Relaxed structures from a DFT study of Al(CH3)2F adsorbed on Mo(111)

They can include metastable forms and reference structures, such as a clean host or a free molecule. Learned potentials proposed many of the starting structures, and made any amorphous part.

A slab (AlC2FH6Mo84), relaxed in rev-vdW-DF2 with the first 42 atoms held:
94
Lattice="11.7814 0 0 -5.8907 10.203 0 0 0 27.5" pbc="T T F"
Mo 9.257 0.486 6
Mo 1.683 1.943 6
Mo 5.891 3.401 6
Mo -1.683 4.859 6
Mo 2.525 6.316 6
Mo 6.732 7.774 6
Mo -0.841 9.231 6
Mo 6.732 0.972 6.909
Mo -0.841 2.429 6.909
Mo 3.366 3.887 6.909
Mo 7.574 5.344 6.909
Mo 0 6.802 6.909
Mo 4.208 8.26 6.909
Mo -3.366 9.717 6.909
Mo 0 0 7.818
Mo 4.208 1.458 7.818
Mo 8.415 2.915 7.818
Mo 0.842 4.373 7.818
Mo 5.049 5.83 7.818
Mo -2.525 7.288 7.818
Mo 1.683 8.745 7.818
Mo 9.257 0.486 8.727
Mo 1.683 1.943 8.727
Mo 5.891 3.401 8.727
Mo -1.683 4.859 8.727
Mo 2.525 6.316 8.727
Mo 6.732 7.774 8.727
Mo -0.841 9.231 8.727
Mo 6.732 0.972 9.636
Mo -0.841 2.429 9.636
Mo 3.366 3.887 9.636
Mo 7.574 5.344 9.636
Mo 0 6.802 9.636
Mo 4.208 8.26 9.636
Mo -3.366 9.717 9.636
Mo 0 0 10.545
Mo 4.208 1.458 10.545
Mo 8.415 2.915 10.545
Mo 0.842 4.373 10.545
Mo 5.049 5.83 10.545
Mo -2.525 7.288 10.545
Mo 1.683 8.745 10.545
Mo 9.258 0.483 11.468
Mo 1.679 1.946 11.467
Mo 5.889 3.4 11.46
Mo -1.679 4.86 11.466
Mo 2.523 6.318 11.468
Mo 6.736 7.776 11.467
Mo -0.84 9.23 11.467
Mo 6.732 0.967 12.401
Mo -0.843 2.427 12.398
Mo 3.364 3.885 12.401
Mo 7.572 5.338 12.395
Mo -0.001 6.799 12.405
Mo 4.204 8.254 12.399
Mo -3.368 9.71 12.397
Mo 4.199 1.451 13.267
Mo 8.415 2.917 13.254
Mo 0.846 4.369 13.292
Mo 5.048 5.833 13.252
Mo -2.537 7.281 13.29
Mo 1.68 8.752 13.29
Mo 5.884 10.202 13.293
Mo 5.884 3.394 14.215
Mo 9.251 0.522 14.284
Mo 1.704 1.924 14.287
Mo -1.684 4.832 14.279
Mo 2.541 6.326 14.286
Mo 6.694 7.756 14.282
Mo -0.867 9.235 14.287
Mo 6.728 0.973 15.024
Mo -0.847 2.429 15.026
Mo 3.368 3.889 15.025
Mo 7.569 5.339 15.024
Mo -0.005 6.796 15.016
Mo 4.199 8.261 15.026
Mo -3.376 9.707 15.023
Mo 0.846 4.366 15.734
Mo -2.541 7.273 15.735
Mo 1.667 8.757 15.734
Mo 5.88 10.2 15.737
Mo 4.168 1.417 15.807
Mo 5.045 5.829 15.848
Mo 8.407 2.928 15.853
Al 5.957 3.49 16.901
F 4.908 2.252 17.713
C 7.748 3.036 18.04
C 5.219 5.182 18.041
H 4.178 5.579 18.022
H 8.233 2.034 18.073
H 8.499 3.818 18.262
H 5.914 5.992 18.327
H 7.058 3.015 18.902
H 5.193 4.469 18.884

A slab (AlC2FH6Mo84), relaxed in rev-vdW-DF2 with the first 42 atoms held:
94
Lattice="11.7814 0 0 -5.8907 10.203 0 0 0 27.5" pbc="T T F"
Mo 9.257 0.486 6
Mo 1.683 1.943 6
Mo 5.891 3.401 6
Mo -1.683 4.859 6
Mo 2.525 6.316 6
Mo 6.732 7.774 6
Mo -0.841 9.231 6
Mo 6.732 0.972 6.909
Mo -0.841 2.429 6.909
Mo 3.366 3.887 6.909
Mo 7.574 5.344 6.909
Mo 0 6.802 6.909
Mo 4.208 8.26 6.909
Mo -3.366 9.717 6.909
Mo 0 0 7.818
Mo 4.208 1.458 7.818
Mo 8.415 2.915 7.818
Mo 0.842 4.373 7.818
Mo 5.049 5.83 7.818
Mo -2.525 7.288 7.818
Mo 1.683 8.745 7.818
Mo 9.257 0.486 8.727
Mo 1.683 1.943 8.727
Mo 5.891 3.401 8.727
Mo -1.683 4.859 8.727
Mo 2.525 6.316 8.727
Mo 6.732 7.774 8.727
Mo -0.841 9.231 8.727
Mo 6.732 0.972 9.636
Mo -0.841 2.429 9.636
Mo 3.366 3.887 9.636
Mo 7.574 5.344 9.636
Mo 0 6.802 9.636
Mo 4.208 8.26 9.636
Mo -3.366 9.717 9.636
Mo 0 0 10.545
Mo 4.208 1.458 10.545
Mo 8.415 2.915 10.545
Mo 0.842 4.373 10.545
Mo 5.049 5.83 10.545
Mo -2.525 7.288 10.545
Mo 1.683 8.745 10.545
Mo 9.257 0.486 11.476
Mo 1.676 1.938 11.461
Mo 5.899 3.399 11.458
Mo -1.689 4.86 11.469
Mo 2.521 6.323 11.46
Mo 6.737 7.78 11.47
Mo -0.84 9.225 11.47
Mo 3.365 3.882 12.307
Mo 6.724 0.964 12.402
Mo -0.844 2.429 12.405
Mo 7.567 5.346 12.403
Mo -0.005 6.792 12.404
Mo 4.21 8.249 12.407
Mo -3.362 9.715 12.408
Mo 4.202 1.46 13.25
Mo 8.413 2.913 13.298
Mo 0.843 4.369 13.263
Mo 5.042 5.824 13.252
Mo -2.53 7.288 13.305
Mo 1.676 8.745 13.301
Mo 5.883 10.199 13.302
Mo 1.669 1.932 14.241
Mo 5.895 3.396 14.234
Mo 2.51 6.318 14.239
Mo 9.248 0.478 14.307
Mo -1.664 4.851 14.293
Mo 6.709 7.752 14.292
Mo -0.859 9.25 14.294
Mo 3.369 3.878 14.891
Mo 6.681 0.984 15.037
Mo -0.815 2.454 15.038
Mo 7.53 5.342 15.033
Mo 0.008 6.769 15.033
Mo 4.207 8.207 15.041
Mo -3.359 9.744 15.041
Mo 8.411 2.912 15.734
Mo -2.537 7.285 15.739
Mo 1.67 8.747 15.737
Mo 5.877 10.188 15.739
Mo 0.855 4.362 15.834
Mo 5.006 5.771 15.849
Mo 4.19 1.513 15.852
Al 3.494 3.853 17.452
F 1.786 4.18 17.884
H 3.437 1.086 17.98
H 4.477 6.441 17.985
C 3.974 2.028 18.263
C 4.616 5.366 18.268
H 5.043 1.799 18.412
H 5.692 5.174 18.42
H 3.554 2.224 19.269
H 4.149 5.343 19.272
